Relaxed point defects in KSbO3 (R-3)

Each is one defect in a periodic cell, named by the atoms that it adds and removes. Nearby atoms may have rearranged, and its site needn't be the most stable one. Unless it was free, the lattice is the bulk crystal's, which may come from another functional.

One Sb vacancy (K12O36Sb11, charge -5), relaxed in r2SCAN:
59
Lattice="-2.6986 -7.7903 6.103 -8.0959 1.5581 6.103 -8.0959 -1.5581 -6.103" pbc="T T T"
O -12.037 -1.211 -1.885
O -8.67 -3.618 -1.486
O -6.163 -0.94 -1.482
K -5.462 -3.107 -0.479
K -10.838 -2.958 -0.474
K -8.108 -1.641 0.101
K -10.774 -6.346 0.429
K -2.544 -1.512 0.47
K -13.702 -1.431 0.544
O -12.732 -8.894 1.763
O -9.407 -7.852 1.822
O -15.787 -1.803 1.797
O -12.862 -6.195 1.909
O -15.161 -4.449 1.905
O -9.699 -4.396 1.899
O -4.413 -4.348 1.916
O -12.386 -3.364 1.896
O -6.992 -3.279 1.924
O -10.17 -1.623 1.928
O -4.786 -1.518 1.927
O -7.09 0.264 1.905
O -7.255 -6.156 2.002
O -12.4 0.228 1.95
Sb -13.519 -4.693 2.953
Sb -2.729 -4.718 2.965
Sb -8.014 -4.639 2.97
Sb -10.788 -0.04 2.995
Sb -5.42 0.092 2.984
Sb -13.408 -7.829 3.146
Sb -10.77 -3.151 3.071
Sb -16.224 -3.061 3.12
Sb -5.373 -3.029 3.094
Sb -8.106 -7.795 3.168
O -17.266 -4.677 4.011
O -6.259 -8.012 4.101
O -14.115 -6.169 4.117
O -3.403 -6.247 4.108
O -11.824 -4.434 4.144
O -14.457 -3.443 4.141
O -9.119 -3.383 4.146
O -9.149 0.203 4.148
O -8.498 -6.063 4.221
O -6.468 -4.219 4.229
O -3.73 -3.414 4.173
O -11.337 -1.578 4.193
O -5.975 -1.47 4.17
O -12.22 -8.08 4.58
K -10.652 -6.45 5.52
K -16.092 -6.221 5.708
K -5.547 -6.145 5.733
K -8.069 -1.61 5.707
K -13.339 -4.737 6.451
K -8.228 -4.613 6.539
O -10.408 -4.755 7.907
O -12.4 -6.612 7.957
O -9.8 -1.942 7.962
O -7.168 -6.338 8.083
Sb -10.855 -6.263 9.155
O -9.248 -6.486 10.279

One Sb vacancy (K12O36Sb11, charge -4, atomic moments summing to 0.8 μB), loosely relaxed in r2SCAN:
59
Lattice="-2.6986 -7.7903 6.103 -8.0959 1.5581 6.103 -8.0959 -1.5581 -6.103" pbc="T T T"
O -9.997 -1.129 -4.311
O -12.03 -1.202 -1.887
O -8.672 -3.55 -1.532
O -6.221 -0.951 -1.524
K -5.464 -3.096 -0.486
K -10.85 -2.972 -0.471
K -8.115 -1.629 0.146
K -10.781 -6.317 0.432
K -2.573 -1.539 0.462
K -13.684 -1.447 0.543
O -9.44 -7.869 1.827
O -15.793 -1.775 1.823
O -12.901 -6.21 1.905
O -15.152 -4.406 1.901
O -9.698 -4.389 1.901
O -4.395 -4.345 1.911
O -12.386 -3.375 1.898
O -6.986 -3.296 1.922
O -10.184 -1.615 1.923
O -4.788 -1.522 1.927
O -12.408 0.243 1.948
O -7.078 0.271 1.898
O -7.293 -6.177 1.993
Sb -13.511 -4.683 2.963
Sb -2.723 -4.718 2.969
Sb -8.016 -4.642 2.976
Sb -10.793 -0.035 2.995
Sb -5.423 0.073 2.987
Sb -13.448 -7.808 3.137
Sb -16.229 -3.084 3.134
Sb -10.767 -3.146 3.073
Sb -5.369 -3.041 3.093
Sb -8.106 -7.789 3.161
O -17.265 -4.648 4.043
O -6.289 -8.034 4.124
O -14.105 -6.169 4.137
O -3.383 -6.245 4.113
O -11.831 -4.434 4.142
O -9.154 0.215 4.149
O -8.499 -6.072 4.224
O -6.459 -4.24 4.223
O -14.476 -3.45 4.155
O -9.116 -3.386 4.151
O -3.724 -3.416 4.171
O -11.336 -1.576 4.191
O -5.964 -1.48 4.175
O -12.184 -8.1 4.51
K -10.658 -6.434 5.521
K -16.103 -6.229 5.715
K -5.515 -6.161 5.707
K -8.075 -1.595 5.692
K -13.352 -4.719 6.466
K -8.198 -4.614 6.543
O -10.38 -4.749 7.919
O -12.401 -6.602 7.96
O -9.775 -1.94 7.974
O -7.12 -6.383 8.06
Sb -10.848 -6.261 9.153
O -9.233 -6.489 10.27

One interstitial Sb atom (K12O36Sb13, charge +5), loosely relaxed in r2SCAN:
61
Lattice="-2.6986 -7.7903 6.103 -8.0959 1.5581 6.103 -8.0959 -1.5581 -6.103" pbc="T T T"
O -9.674 -1.214 -4.281
Sb -8.155 -1.479 -3.13
O -8.665 -3.047 -2.052
O -6.257 -1.596 -2.021
O -11.833 -1.31 -2.009
O -9.196 -5.911 -1.86
K -10.742 -3.145 -0.465
K -5.448 -3.152 0.033
K -13.448 -1.519 -0.037
K -10.78 -6.298 0.411
K -2.735 -1.496 0.41
K -8.152 -1.526 0.461
O -7.031 0.345 1.831
O -7.509 -6.251 1.921
O -12.938 -6.236 1.866
O -9.769 -4.398 1.94
O -4.808 -1.633 1.946
O -9.659 -8.039 2.036
O -15.201 -4.38 2.039
O -4.427 -4.403 2.025
O -7.06 -3.361 2.005
O -12.634 -3.075 2.017
O -15.229 -1.546 2.011
O -12.601 -0.048 2.033
O -10.223 -1.626 2.051
Sb -5.382 -0.012 2.891
Sb -13.51 -7.812 3.047
Sb -13.534 -4.777 2.978
Sb -2.767 -4.694 3.039
Sb -10.67 0.033 2.994
Sb -8.056 -7.687 3.123
Sb -8.078 -4.651 3.053
Sb -10.736 -3.193 3.13
Sb -16.316 -3.149 3.108
Sb -13.493 -1.558 3.051
Sb -5.417 -3.103 3.209
O -6.388 -8.083 4.061
O -11.93 -4.425 4.063
O -14.385 -3.068 4.068
O -11.758 -1.569 4.091
O -11.82 -8.063 4.162
O -3.195 -6.258 4.215
O -14.081 -6.212 4.179
O -8.652 -6.227 4.234
O -5.989 -1.482 4.155
O -9.146 0.248 4.178
O -6.553 -4.345 4.281
O -9.217 -3.461 4.279
O -3.766 -3.46 4.268
K -5.372 -6.195 5.63
K -16.247 -6.23 5.666
K -10.809 -6.163 5.69
K -8.063 -1.62 5.691
K -13.438 -4.674 6.538
K -8.12 -4.711 6.575
O -6.94 -6.563 7.924
O -12.394 -6.553 7.961
O -10.299 -4.646 7.987
O -9.744 -1.803 8.027
Sb -10.726 -6.21 9.164
O -9.066 -6.499 10.178

One interstitial Sb atom (K12O36Sb13, charge +3), loosely relaxed in r2SCAN:
61
Lattice="-2.6986 -7.7903 6.103 -8.0959 1.5581 6.103 -8.0959 -1.5581 -6.103" pbc="T T T"
O -9.818 -1.166 -4.186
Sb -8.089 -1.494 -3.164
O -6.421 -1.239 -2.072
O -11.844 -1.143 -1.952
O -9.245 -5.802 -1.856
O -8.694 -2.968 -1.927
K -5.42 -3.222 -0.454
K -10.902 -3.063 -0.433
K -8.253 -1.57 0.432
K -2.568 -1.605 0.423
K -10.734 -6.073 0.498
K -13.491 -1.409 0.536
O -9.727 -8.092 1.763
O -7.689 -6.067 1.805
O -12.987 -6.167 1.899
O -4.305 -4.329 1.909
O -9.77 -4.155 1.913
O -12.463 -3.342 1.915
O -6.992 -3.288 1.947
O -15.724 -1.586 1.874
O -10.334 -1.44 1.877
O -15.293 -4.581 2.019
O -4.764 -1.485 2.005
O -6.987 0.308 1.986
Sb -8.125 -7.66 2.907
Sb -2.705 -4.588 3.041
Sb -8.162 -4.549 3.026
Sb -10.822 0.146 2.954
Sb -13.406 -7.673 3.146
Sb -13.442 -4.601 3.05
Sb -5.409 -3.102 3.128
Sb -16.28 -3.004 3.148
Sb -10.827 -2.949 3.108
Sb -5.4 -0.006 3.174
O -11.743 -7.985 4.143
O -6.469 -7.901 4.061
O -8.748 -6.165 4.096
O -3.185 -6.182 4.085
O -14.6 -3.363 4.078
O -11.425 -1.357 4.148
O -13.952 -6.122 4.246
O -6.537 -4.346 4.196
O -11.928 -4.18 4.243
O -3.79 -3.437 4.229
O -9.21 -3.321 4.224
O -9.242 0.351 4.202
O -5.859 -1.54 4.303
K -16.21 -6.142 5.585
K -5.225 -6.095 5.602
K -10.884 -6.024 5.634
K -8.048 -1.498 5.625
K -8.083 -7.783 6.055
K -13.591 -4.665 6.603
Sb -8.063 -4.567 7.204
O -15.059 -7.239 7.856
O -12.283 -6.421 8.003
O -9.67 -1.895 7.984
O -7.184 -6.174 8.144
O -9.859 -4.662 8.126
Sb -10.77 -6.272 9.261
O -9.182 -6.578 10.407

O in place of one K atom (K11O37Sb12, charge +1), loosely relaxed in r2SCAN:
60
Lattice="-2.6986 -7.7903 6.103 -8.0959 1.5581 6.103 -8.0959 -1.5581 -6.103" pbc="T T T"
O -9.862 -1.313 -4.236
Sb -8.16 -1.555 -3.203
O -9.04 -5.957 -2.026
O -8.598 -3.128 -2.043
O -6.588 -1.224 -2.029
O -11.893 -1.241 -1.858
K -5.881 -2.936 -0.366
K -10.387 -2.804 -0.326
K -10.798 -6.046 0.382
K -2.813 -1.729 0.417
K -13.442 -1.714 0.482
O -8.527 -0.85 1.307
O -9.774 -8.05 1.794
O -12.987 -6.296 1.825
O -14.998 -4.267 1.756
O -15.667 -1.536 1.767
O -7.523 -6.279 1.889
O -4.261 -4.389 1.917
O -9.624 -4.318 1.939
O -12.2 -3.472 1.905
O -4.871 -1.622 1.932
O -12.448 0.284 1.867
O -6.934 -3.426 2.002
O -9.691 -1.304 2.063
O -7.581 -0.121 2.164
Sb -13.457 -4.7 2.929
Sb -13.542 -7.795 3.046
Sb -8.198 -7.789 3.015
Sb -7.993 -4.707 3.034
Sb -2.583 -4.649 2.966
Sb -16.101 -3.096 2.968
Sb -10.873 0.135 3.038
Sb -5.314 -3.2 3.145
Sb -5.315 -0.138 3.098
Sb -10.718 -3.314 3.218
O -11.305 -1.593 3.947
O -11.912 -8.116 4.089
O -14.113 -6.199 4.091
O -8.679 -6.21 4.142
O -14.437 -3.378 4.056
O -3.591 -3.341 4.13
O -6.629 -8.155 4.215
O -11.855 -4.551 4.193
O -6.386 -4.48 4.234
O -3.147 -6.109 4.255
O -9.088 -3.491 4.276
O -5.85 -1.628 4.275
O -9.376 0.505 4.331
K -8.104 -1.45 5.546
K -16.26 -6.34 5.593
K -10.768 -6.523 5.715
K -5.356 -6.384 5.671
K -13.5 -4.576 6.434
K -8.051 -4.636 6.546
O -9.596 -1.94 7.88
O -7.132 -6.608 8.027
O -10.222 -4.789 8.03
O -12.551 -6.308 8.124
Sb -10.945 -6.149 9.27
O -9.231 -6.683 10.11

O in place of one K atom (K11O37Sb12, charge +3), loosely relaxed in r2SCAN:
60
Lattice="-2.6986 -7.7903 6.103 -8.0959 1.5581 6.103 -8.0959 -1.5581 -6.103" pbc="T T T"
O -9.818 -1.282 -4.2
Sb -8.132 -1.549 -3.161
O -9.106 -5.934 -2.006
O -8.58 -3.112 -1.996
O -6.539 -1.217 -2.004
O -11.853 -1.218 -1.812
K -10.482 -2.955 -0.378
K -5.779 -2.98 -0.387
K -10.796 -6.085 0.399
K -2.778 -1.631 0.441
K -13.448 -1.689 0.512
O -8.272 -1.181 1.377
O -9.746 -8.056 1.821
O -15.058 -4.288 1.791
O -15.665 -1.537 1.808
O -9.506 -1.301 1.82
O -12.968 -6.273 1.865
O -7.531 -6.238 1.896
O -4.321 -4.363 1.92
O -9.657 -4.297 1.929
O -12.257 -3.48 1.939
O -4.879 -1.599 1.915
O -7.57 -0.207 1.945
O -12.414 0.33 1.867
O -6.999 -3.343 1.998
Sb -8.193 -7.747 3.036
Sb -13.516 -4.707 2.956
Sb -8.031 -4.686 3.031
Sb -2.635 -4.588 2.968
Sb -16.131 -3.093 3
Sb -13.487 -7.772 3.086
Sb -5.341 -3.15 3.139
Sb -5.218 -0.11 3.111
Sb -10.887 0.204 3.07
Sb -10.785 -3.384 3.242
O -11.211 -1.564 3.83
O -11.868 -8.108 4.139
O -14.126 -6.211 4.121
O -14.485 -3.396 4.091
O -3.641 -3.295 4.139
O -6.598 -8.078 4.233
O -8.701 -6.178 4.155
O -6.422 -4.431 4.196
O -5.91 -1.569 4.243
O -3.222 -6.056 4.27
O -11.919 -4.547 4.255
O -9.117 -3.458 4.259
O -9.32 0.466 4.284
K -16.277 -6.33 5.582
K -8.117 -1.476 5.611
K -10.765 -6.467 5.704
K -5.398 -6.281 5.734
K -13.536 -4.61 6.443
K -8.083 -4.648 6.556
O -9.639 -1.887 7.905
O -7.065 -6.592 8.04
O -10.267 -4.744 8.035
O -12.469 -6.402 8.053
Sb -10.963 -6.057 9.309
O -9.251 -6.678 9.989

O in place of one K atom (K11O37Sb12, charge -1), loosely relaxed in r2SCAN:
60
Lattice="-2.6986 -7.7903 6.103 -8.0959 1.5581 6.103 -8.0959 -1.5581 -6.103" pbc="T T T"
O -9.793 -1.301 -4.3
Sb -8.099 -1.571 -3.271
O -6.479 -1.319 -2.169
O -8.601 -3.107 -2.08
O -9.133 -5.942 -1.959
O -11.865 -1.267 -1.903
K -10.214 -2.635 -0.265
K -6.033 -2.782 -0.235
K -10.811 -6.027 0.405
K -2.82 -1.696 0.394
K -13.389 -1.638 0.421
O -7.416 -0.671 0.815
O -9.742 -8.035 1.75
O -15.65 -1.609 1.743
O -12.432 0.352 1.833
O -12.973 -6.282 1.851
O -7.558 -6.197 1.885
O -15.114 -4.395 1.85
O -12.368 -3.442 1.916
O -7.049 0.213 1.941
O -4.365 -4.426 2.016
O -9.743 -4.321 1.984
O -4.779 -1.663 2.021
O -10.24 -1.563 2.041
O -7.004 -3.406 2.061
Sb -13.492 -7.819 3.031
Sb -8.136 -7.762 2.987
Sb -13.481 -4.7 2.974
Sb -2.677 -4.679 3.033
Sb -16.161 -3.129 3.001
Sb -5.349 -0.09 3.044
Sb -10.867 0 3.034
Sb -8.122 -4.659 3.067
Sb -5.39 -3.169 3.209
Sb -10.822 -3.11 3.175
O -11.841 -8.141 4.042
O -6.531 -8.082 4.147
O -14.055 -6.244 4.135
O -14.53 -3.421 4.118
O -8.7 -6.235 4.152
O -11.899 -4.445 4.189
O -3.693 -3.405 4.233
O -11.475 -1.535 4.233
O -3.199 -6.202 4.263
O -6.511 -4.411 4.308
O -9.196 -3.45 4.289
O -5.93 -1.563 4.271
O -9.267 0.324 4.256
K -16.22 -6.266 5.612
K -8.107 -1.555 5.644
K -10.88 -6.418 5.667
K -5.386 -6.316 5.668
K -8.166 -4.747 6.545
K -13.473 -4.591 6.486
O -7.033 -6.596 8.007
O -9.695 -1.921 7.96
O -12.469 -6.479 8.083
O -10.274 -4.74 8.052
Sb -10.879 -6.23 9.243
O -9.174 -6.596 10.208

O in place of one K atom (K11O37Sb12, charge -3), loosely relaxed in r2SCAN:
60
Lattice="-2.6986 -7.7903 6.103 -8.0959 1.5581 6.103 -8.0959 -1.5581 -6.103" pbc="T T T"
O -9.795 -1.297 -4.351
Sb -8.104 -1.554 -3.274
O -6.415 -1.4 -2.263
O -8.706 -3.113 -2.183
O -9.128 -5.927 -1.993
O -11.864 -1.256 -1.93
K -5.971 -2.879 -0.269
K -10.099 -2.511 -0.219
O -7.904 -1.375 0.018
K -10.817 -5.957 0.394
K -2.873 -1.694 0.438
K -13.332 -1.613 0.424
O -9.743 -7.991 1.735
O -15.625 -1.585 1.709
O -13.003 -6.25 1.802
O -15.097 -4.371 1.814
O -12.36 0.38 1.821
O -7.519 -6.177 1.887
O -4.37 -4.379 1.992
O -9.748 -4.333 2.036
O -12.354 -3.411 1.957
O -4.821 -1.599 2.048
O -7.021 -3.351 2.098
O -10.173 -1.558 2.14
O -7.117 0.245 2.106
Sb -13.516 -7.814 2.985
Sb -8.123 -7.765 2.966
Sb -13.481 -4.694 2.972
Sb -2.683 -4.67 3.017
Sb -16.166 -3.112 2.953
Sb -8.103 -4.651 3.084
Sb -10.833 0.018 3.091
Sb -5.43 -0.025 3.085
Sb -10.81 -3.106 3.231
Sb -5.392 -3.123 3.216
O -11.836 -8.052 3.947
O -14.083 -6.231 4.104
O -8.688 -6.245 4.149
O -14.546 -3.423 4.105
O -6.548 -8.081 4.173
O -11.891 -4.477 4.21
O -3.687 -3.389 4.218
O -3.189 -6.159 4.288
O -6.486 -4.415 4.318
O -9.177 -3.457 4.334
O -5.918 -1.551 4.322
O -11.48 -1.534 4.292
O -9.292 0.38 4.364
K -16.187 -6.163 5.642
K -8.103 -1.511 5.637
K -5.371 -6.325 5.653
K -10.767 -6.726 5.842
K -13.373 -4.656 6.504
K -8.193 -4.715 6.541
O -9.693 -1.946 7.902
O -7.081 -6.556 7.999
O -10.26 -4.734 8.087
O -12.443 -6.445 8.179
Sb -10.813 -6.238 9.331
O -9.149 -6.563 10.437

O in place of one K atom (K11O37Sb12, charge +2, atomic moments summing to 0.9 μB), loosely relaxed in r2SCAN:
60
Lattice="-2.6986 -7.7903 6.103 -8.0959 1.5581 6.103 -8.0959 -1.5581 -6.103" pbc="T T T"
O -9.833 -1.305 -4.21
Sb -8.139 -1.56 -3.177
O -9.088 -5.941 -2.008
O -8.58 -3.118 -2.007
O -6.548 -1.227 -2.018
O -11.861 -1.233 -1.819
K -10.474 -2.952 -0.381
K -5.85 -2.97 -0.371
K -10.799 -6.087 0.4
K -2.795 -1.676 0.425
K -13.443 -1.701 0.515
O -8.321 -1.069 1.326
O -9.753 -8.065 1.807
O -15.05 -4.294 1.782
O -15.664 -1.545 1.794
O -9.566 -1.255 1.808
O -12.978 -6.287 1.857
O -7.529 -6.261 1.893
O -4.299 -4.386 1.926
O -9.646 -4.311 1.932
O -12.245 -3.499 1.932
O -4.869 -1.617 1.928
O -12.419 0.313 1.859
O -6.972 -3.39 2.004
O -7.563 -0.119 1.97
Sb -13.512 -4.713 2.949
Sb -8.196 -7.764 3.025
Sb -8.011 -4.697 3.034
Sb -2.622 -4.621 2.975
Sb -16.123 -3.093 2.993
Sb -10.875 0.189 3.044
Sb -13.495 -7.792 3.076
Sb -5.341 -3.181 3.145
Sb -5.243 -0.133 3.114
Sb -10.767 -3.387 3.236
O -11.218 -1.577 3.823
O -11.872 -8.109 4.12
O -14.124 -6.219 4.114
O -8.694 -6.196 4.147
O -14.47 -3.395 4.082
O -3.631 -3.33 4.142
O -6.603 -8.113 4.224
O -11.909 -4.553 4.245
O -6.416 -4.45 4.234
O -3.191 -6.095 4.271
O -9.119 -3.484 4.273
O -5.881 -1.595 4.263
O -9.328 0.457 4.283
K -16.279 -6.339 5.583
K -8.109 -1.485 5.597
K -10.771 -6.469 5.696
K -5.384 -6.322 5.719
K -13.535 -4.589 6.446
K -8.067 -4.665 6.554
O -9.632 -1.908 7.908
O -7.08 -6.608 8.047
O -10.241 -4.764 8.034
O -12.509 -6.337 8.083
Sb -10.953 -6.095 9.285
O -9.243 -6.69 10.025

O in place of one K atom (K11O37Sb12, charge -2, atomic moments summing to 0.8 μB), loosely relaxed in r2SCAN:
60
Lattice="-2.6986 -7.7903 6.103 -8.0959 1.5581 6.103 -8.0959 -1.5581 -6.103" pbc="T T T"
O -9.79 -1.276 -4.364
Sb -8.098 -1.551 -3.307
O -8.711 -3.094 -2.2
O -6.465 -1.343 -2.206
O -9.135 -5.907 -1.974
O -11.849 -1.252 -1.937
K -5.936 -2.883 -0.282
K -10.212 -2.683 -0.248
O -8.006 -1.488 0.085
K -10.822 -6.007 0.403
K -2.855 -1.688 0.433
K -13.322 -1.6 0.419
O -9.708 -8.013 1.726
O -15.605 -1.591 1.715
O -12.994 -6.251 1.818
O -15.103 -4.381 1.839
O -12.379 0.374 1.85
O -7.506 -6.184 1.91
O -12.359 -3.424 1.95
O -4.362 -4.36 2.001
O -9.743 -4.345 2.026
O -4.833 -1.578 2.032
O -7.007 -3.363 2.077
O -10.223 -1.561 2.09
O -7.091 0.292 2.091
Sb -13.503 -7.807 2.989
Sb -8.119 -7.764 2.99
Sb -13.477 -4.695 2.981
Sb -2.685 -4.657 3.031
Sb -16.163 -3.11 2.966
Sb -8.096 -4.644 3.079
Sb -10.829 0.012 3.083
Sb -5.421 -0.004 3.08
Sb -10.808 -3.11 3.21
Sb -5.392 -3.103 3.207
O -11.815 -8.052 3.927
O -14.06 -6.237 4.117
O -14.543 -3.416 4.113
O -6.544 -8.1 4.189
O -8.677 -6.234 4.161
O -11.886 -4.465 4.207
O -3.691 -3.369 4.222
O -3.2 -6.157 4.289
O -6.49 -4.381 4.315
O -9.172 -3.438 4.306
O -11.456 -1.538 4.28
O -5.918 -1.526 4.306
O -9.267 0.363 4.339
K -16.161 -6.15 5.648
K -8.09 -1.527 5.648
K -5.403 -6.303 5.651
K -10.773 -6.783 5.846
K -8.217 -4.709 6.542
K -13.356 -4.64 6.514
O -9.686 -1.936 7.921
O -7.069 -6.54 8.005
O -10.277 -4.718 8.091
O -12.437 -6.455 8.171
Sb -10.811 -6.224 9.325
O -9.143 -6.537 10.419

O in place of one Sb atom (K12O37Sb11, charge +1), loosely relaxed in r2SCAN:
60
Lattice="-2.6986 -7.7903 6.103 -8.0959 1.5581 6.103 -8.0959 -1.5581 -6.103" pbc="T T T"
O -7.93 -3.061 -4.209
O -9.816 -1.727 -3.839
O -8.6 -2.136 -3.267
O -6.445 -1.16 -2.409
O -8.841 -3.148 -2.086
O -9.233 -5.971 -1.883
O -11.993 -1.175 -1.73
K -5.518 -2.975 -0.57
K -10.906 -3.133 -0.417
K -2.695 -1.671 0.345
K -8.146 -1.419 0.284
K -13.637 -1.451 0.608
K -10.667 -6.446 0.653
O -7.538 -6.137 1.807
O -15.12 -4.281 1.778
O -12.261 0.454 1.833
O -9.767 -4.381 1.917
O -4.387 -4.393 1.902
O -12.415 -3.396 1.863
O -7.027 -3.301 1.895
O -10.201 -1.629 1.879
O -4.764 -1.585 1.928
O -6.884 0.358 1.86
O -12.882 -6.304 2.002
O -9.562 -8.262 2.364
Sb -13.505 -4.651 2.941
Sb -10.671 -0.028 2.941
Sb -2.771 -4.742 3.016
Sb -8.092 -4.583 2.975
Sb -16.27 -3.268 3.045
Sb -5.32 -0.011 3.039
Sb -7.801 -7.639 3.067
Sb -10.822 -3.114 3.077
Sb -5.387 -3.097 3.074
Sb -13.485 -7.727 3.37
O -14.27 -6.051 4.113
O -14.599 -3.324 4.064
O -11.384 -1.506 4.115
O -9.087 0.201 4.128
O -6.256 -8.08 4.18
O -3.243 -6.287 4.199
O -8.452 -6.168 4.189
O -11.958 -4.332 4.169
O -6.503 -4.323 4.165
O -9.213 -3.459 4.2
O -3.775 -3.495 4.2
O -5.903 -1.537 4.194
O -12.038 -7.948 4.494
K -10.668 -6.128 5.571
K -8.063 -1.66 5.583
K -16.205 -6.273 5.681
K -5.359 -6.121 5.688
K -13.43 -4.73 6.474
K -8.033 -4.806 6.619
O -12.277 -6.568 7.961
O -10.215 -4.703 8.026
O -9.747 -1.963 7.989
O -6.754 -6.644 8.074
Sb -10.716 -6.27 9.172
O -9.127 -6.556 10.296

O in place of one Sb atom (K12O37Sb11, charge +3, atomic moments summing to 1.7 μB), loosely relaxed in r2SCAN:
60
Lattice="-2.6986 -7.7903 6.103 -8.0959 1.5581 6.103 -8.0959 -1.5581 -6.103" pbc="T T T"
O -9.667 -1.104 -4.001
O -7.76 -2.402 -3.004
O -8.464 -3.162 -2.043
O -11.942 -1.229 -2.008
O -9.25 -6.039 -1.818
O -6.638 -0.981 -1.537
K -10.787 -3.107 -0.513
K -5.421 -3.078 -0.453
K -10.865 -6.174 0.427
K -13.382 -1.528 0.416
K -8.165 -1.664 0.491
K -2.651 -1.589 0.505
O -7.765 -6.156 1.686
O -6.947 -3.463 1.828
O -8.942 -7.07 1.888
O -13.023 -6.268 1.898
O -15.083 -4.509 1.935
O -9.737 -4.264 1.878
O -4.311 -4.31 1.868
O -12.396 -3.394 1.899
O -10.354 -1.52 1.877
O -4.875 -1.55 1.872
O -7.187 0.273 1.896
O -15.473 -1.746 2.108
O -12.596 0.28 2.192
Sb -5.552 -0.037 2.943
Sb -13.887 -7.611 3.02
Sb -2.765 -4.728 3.012
Sb -13.395 -4.639 3.015
Sb -8.105 -4.574 2.982
Sb -10.777 -3.063 3.087
Sb -5.376 -3.101 3.057
Sb -10.813 -0.006 3.078
Sb -16.175 -3.458 3.152
O -11.968 -8.372 3.315
Sb -8.082 -7.873 3.511
O -6.485 -4.315 4.138
O -3.315 -6.226 4.21
O -8.437 -6.091 4.248
O -11.806 -4.418 4.157
O -14.53 -3.491 4.214
O -3.739 -3.415 4.16
O -9.124 -3.341 4.151
O -11.337 -1.554 4.237
O -5.942 -1.54 4.171
O -9.184 0.257 4.212
O -13.993 -6.154 4.267
O -6.359 -8.116 4.383
K -10.804 -6.44 5.556
K -5.478 -6.082 5.639
K -16.159 -6.33 5.693
K -8.05 -1.552 5.652
K -8.27 -4.583 6.455
K -13.469 -4.622 6.566
O -7.207 -6.503 7.901
O -10.304 -4.723 8.024
O -12.516 -6.495 8.071
O -9.634 -1.928 8.066
Sb -10.871 -6.239 9.208
O -9.181 -6.543 10.249

O in place of one Sb atom (K12O37Sb11, charge -1, atomic moments summing to 1.7 μB), loosely relaxed in r2SCAN:
60
Lattice="-2.6986 -7.7903 6.103 -8.0959 1.5581 6.103 -8.0959 -1.5581 -6.103" pbc="T T T"
O -7.649 -1.717 -3.578
O -11.936 -1.269 -1.997
O -9.213 -6.131 -1.916
O -8.653 -3.308 -1.621
O -6.285 -1.071 -1.618
K -5.417 -3.134 -0.452
K -10.855 -3.157 -0.445
K -8.117 -1.572 0.211
K -13.446 -1.552 0.386
K -2.67 -1.472 0.48
K -10.808 -6.497 0.593
O -12.527 -8.793 1.771
O -9.564 -8.548 1.819
O -13.121 -6.109 1.807
O -7.714 -6.384 1.889
O -9.811 -4.442 1.941
O -4.344 -4.384 1.891
O -15.18 -4.1 1.948
O -7.019 -3.484 1.852
O -10.201 -1.63 1.917
O -4.863 -1.614 1.885
O -15.563 -1.424 1.936
O -7.08 0.265 1.888
O -12.43 -3.322 1.965
O -12.392 0.261 1.974
Sb -13.577 -7.757 2.974
Sb -8.124 -4.705 2.973
Sb -2.712 -4.698 3.006
Sb -13.537 -4.614 3.011
Sb -10.724 -0.037 2.995
Sb -5.437 -0.03 2.958
Sb -10.8 -3.133 3.116
Sb -5.414 -3.139 3.063
Sb -8.014 -7.856 3.254
Sb -16.272 -3.093 3.318
O -3.305 -6.256 4.141
O -14.124 -6.202 4.114
O -6.51 -4.376 4.144
O -6.256 -8.042 4.152
O -12.061 -7.889 4.232
O -8.533 -6.164 4.239
O -11.895 -4.411 4.19
O -3.797 -3.486 4.194
O -9.139 -3.432 4.173
O -5.986 -1.565 4.156
O -11.293 -1.54 4.217
O -9.122 0.244 4.154
O -14.555 -3.512 4.299
K -10.67 -6.257 5.646
K -5.442 -6.14 5.633
K -16.143 -6.312 5.667
K -8.128 -1.542 5.683
K -13.529 -4.714 6.561
K -8.041 -4.533 6.574
O -12.372 -6.566 7.966
O -7.138 -6.502 7.957
O -10.245 -4.699 7.982
O -9.722 -1.79 8.109
Sb -10.792 -6.248 9.161
O -9.165 -6.56 10.261

O in place of one Sb atom (K12O37Sb11, charge -3), loosely relaxed in r2SCAN:
60
Lattice="-2.6986 -7.7903 6.103 -8.0959 1.5581 6.103 -8.0959 -1.5581 -6.103" pbc="T T T"
O -8.138 -3.045 -4.299
O -9.902 -1.38 -4.185
O -8.503 -1.743 -3.751
O -11.99 -1.149 -1.817
O -6.114 -1.1 -1.598
O -8.745 -3.522 -1.505
K -5.491 -3.18 -0.417
K -10.928 -3.006 -0.416
K -8.1 -1.545 0.073
K -2.764 -1.634 0.337
K -10.729 -6.28 0.448
K -13.844 -1.426 0.672
O -9.351 -7.85 1.794
O -15.166 -4.099 1.802
O -12.975 -6.23 1.854
O -4.421 -4.399 1.946
O -12.381 -3.371 1.867
O -10.12 -1.678 1.936
O -12.333 0.219 1.888
O -6.954 0.271 1.881
O -7.23 -6.158 2.029
O -9.698 -4.441 1.961
O -7.014 -3.275 2.021
O -4.745 -1.586 2.005
Sb -13.551 -4.617 2.907
Sb -2.745 -4.766 2.975
Sb -8.012 -4.686 3.038
Sb -10.736 -0.068 2.952
Sb -5.357 0.016 3.036
Sb -10.762 -3.177 3.092
Sb -8.05 -7.826 3.152
Sb -13.465 -7.744 3.199
Sb -16.336 -3.092 3.213
Sb -5.373 -3.087 3.16
O -14.279 -6.088 4.001
O -17.257 -4.69 4.033
O -6.203 -8.054 4.071
O -3.334 -6.31 4.109
O -11.921 -4.43 4.12
O -14.532 -3.386 4.108
O -9.097 0.178 4.12
O -9.172 -3.496 4.242
O -3.718 -3.493 4.214
O -11.327 -1.593 4.175
O -8.428 -6.149 4.277
O -6.47 -4.248 4.312
O -5.893 -1.495 4.261
O -12.12 -7.874 4.46
K -10.6 -6.278 5.548
K -8.123 -1.632 5.622
K -16.091 -6.263 5.734
K -5.429 -6.224 5.661
K -13.366 -4.803 6.47
K -8.039 -4.659 6.646
O -12.306 -6.664 7.912
O -10.32 -4.757 7.919
O -6.92 -6.569 8.02
O -9.816 -1.911 8.02
Sb -10.782 -6.305 9.131
O -9.17 -6.511 10.262
